Relaxed surfaces of BaSeTe2Ac6Sb4 (I4/mmm)

Miller indices refer to the conventional cell with roughly a = 4.8 Å, c = 47.0 Å. A slab's termination, or an adsorbate's site, needn't be the most stable one. Unless it was free, the lattice is the bulk crystal's, which may come from another functional.

A (001) slab with BaSe beyond the crystal's formula (Ac6Ba2Sb4Se2Te2), relaxed in r2SCAN+rVV10:
16
Lattice="4.7534 0 0 0 4.7534 0 0 0 39.2849" pbc="T T F"
Ba 0 0 7.892
Se 2.377 2.377 7.981
Te 0 0 11.22
Ac 2.377 2.377 11.205
Sb 2.377 2.377 14.519
Ac 0 0 14.654
Sb 0 0 17.964
Ac 2.377 2.377 17.952
Ac 0 0 21.333
Sb 2.377 2.377 21.321
Ac 2.377 2.377 24.631
Sb 0 0 24.766
Ac 0 0 28.08
Te 2.377 2.377 28.065
Se 0 0 31.304
Ba 2.377 2.377 31.393

A (001) slab with Se2 beyond the crystal's formula (Ac12Ba2Sb8Se4Te4), relaxed in r2SCAN+rVV10:
30
Lattice="4.7534 0 0 0 9.5069 0 0 0 39.2849" pbc="T T F"
Ba 0 0.002 7.603
Se 2.377 2.078 8.115
Se 2.377 7.434 8.114
Ac 2.377 2.395 10.908
Ac 2.377 7.111 10.907
Te 0 0 11.234
Te 0 4.753 11.203
Sb 2.377 2.374 14.506
Sb 2.377 7.132 14.506
Ac 0 0 14.598
Ac 0 4.753 14.588
Ac 2.377 2.377 17.928
Ac 2.377 7.129 17.93
Sb 0 0 17.967
Sb 0 4.754 17.964
Sb 2.377 2.377 21.317
Sb 2.377 7.13 21.321
Ac 0 -0.001 21.357
Ac 0 4.754 21.355
Ac 2.377 2.377 24.687
Ac 2.377 7.13 24.697
Sb 0 0.002 24.779
Sb 0 4.751 24.779
Te 2.377 2.377 28.051
Te 2.377 7.13 28.082
Ac 0 4.773 28.378
Ac 0 9.488 28.377
Se 0 0.299 31.17
Se 0 4.449 31.171
Ba 2.377 2.374 31.682

A (001) slab with Ac6Ba3Sb4Se3 beyond the crystal's formula (Ac24Ba6Sb16Se6Te6), relaxed in r2SCAN+rVV10:
58
Lattice="4.7534 0 0 0 9.5069 0 0 0 62.7699" pbc="T T F"
Ba 0 4.753 7.944
Se 2.377 2.392 8.103
Se 2.377 7.115 8.103
Ba 0 0 8.287
Ac 2.377 2.325 11.25
Ac 2.377 7.181 11.25
Te 0 4.753 11.257
Sb 2.377 2.376 14.538
Sb 2.377 7.131 14.538
Ac 0 0 14.572
Ac 0 4.753 14.674
Sb 0 0 17.904
Ac 2.377 2.376 17.956
Sb 0 4.753 17.974
Ac 2.377 7.131 17.956
Ac 0 0 21.305
Sb 2.377 2.375 21.319
Ac 0 4.753 21.332
Sb 2.377 7.132 21.319
Ac 2.377 2.375 24.619
Ac 2.377 7.132 24.619
Sb 0 0 24.774
Sb 0 4.753 24.787
Te 2.377 2.376 28.019
Te 2.377 7.13 28.019
Ac 0 0 28.107
Ac 0 4.753 28.115
Se 0 0 31.382
Ba 2.377 2.377 31.385
Se 0 4.753 31.388
Ba 2.377 7.13 31.385
Ac 0 0 34.655
Ac 0 4.753 34.663
Te 2.377 2.377 34.751
Te 2.377 7.13 34.751
Sb 0 0 37.983
Sb 0 4.753 37.996
Ac 2.377 2.379 38.151
Ac 2.377 7.128 38.151
Ac 0 0 41.438
Sb 2.377 2.379 41.45
Ac 0 4.753 41.465
Sb 2.377 7.128 41.45
Sb 0 0 44.796
Ac 2.377 2.378 44.814
Ac 2.377 7.129 44.814
Sb 0 4.753 44.866
Ac 0 0 48.095
Sb 2.377 2.378 48.232
Ac 0 4.753 48.197
Sb 2.377 7.129 48.232
Te 0 0 51.513
Ac 2.377 2.428 51.52
Ac 2.377 7.079 51.52
Ba 0 4.753 54.483
Se 2.377 2.362 54.666
Se 2.377 7.145 54.666
Ba 0 0 54.826

A (001) slab with Ac4Se2Te4 beyond the crystal's formula (Ac16Ba2Sb8Se4Te8), relaxed in r2SCAN+rVV10:
38
Lattice="4.7534 0 0 0 9.5069 0 0 0 46.008" pbc="T T F"
Te 0 9.505 7.902
Te 0 4.752 7.997
Ac 2.377 2.445 8.505
Ac 2.377 7.059 8.508
Se 2.377 2.214 11.396
Se 2.377 7.291 11.4
Ba 0 9.505 11.378
Ac 2.377 2.428 14.526
Te 0 4.755 14.48
Ac 2.377 7.082 14.532
Te 0 0.001 14.695
Sb 2.377 2.377 17.855
Sb 2.377 7.13 17.865
Ac 0 4.755 17.973
Ac 0 -0.001 18.054
Sb 0 -0.001 21.347
Ac 2.377 2.383 21.302
Sb 0 4.755 21.303
Ac 2.377 7.125 21.323
Sb 2.377 2.377 24.661
Ac 0 4.758 24.685
Sb 2.377 7.129 24.705
Ac 0 9.501 24.706
Ac 2.377 2.377 27.954
Ac 2.377 7.129 28.035
Sb 0 4.753 28.143
Sb 0 -0.001 28.153
Te 2.377 2.376 31.313
Ac 0 4.802 31.476
Te 2.377 7.129 31.528
Ac 0 9.456 31.482
Se 0 0.163 34.612
Ba 2.377 2.378 34.63
Se 0 4.593 34.608
Ac 0 4.825 37.5
Ac 0 9.439 37.503
Te 2.377 7.131 38.011
Te 2.377 2.378 38.106

A (001) slab with Ac2BaSeTe2 beyond the crystal's formula (Ac8Ba2Sb4Se2Te4), relaxed in r2SCAN+rVV10:
20
Lattice="4.7534 0 0 0 4.7534 0 0 0 46.008" pbc="T T F"
Te 0 0 7.753
Ac 2.377 2.377 8.272
Ba 0 0 11.227
Se 2.377 2.377 11.312
Ac 2.377 2.377 14.535
Te 0 0 14.614
Sb 2.377 2.377 17.865
Ac 0 0 18.015
Sb 0 0 21.325
Ac 2.377 2.377 21.313
Ac 0 0 24.695
Sb 2.377 2.377 24.683
Ac 2.377 2.377 27.993
Sb 0 0 28.143
Te 2.377 2.377 31.394
Ac 0 0 31.473
Se 0 0 34.696
Ba 2.377 2.377 34.781
Ac 0 0 37.736
Te 2.377 2.377 38.255
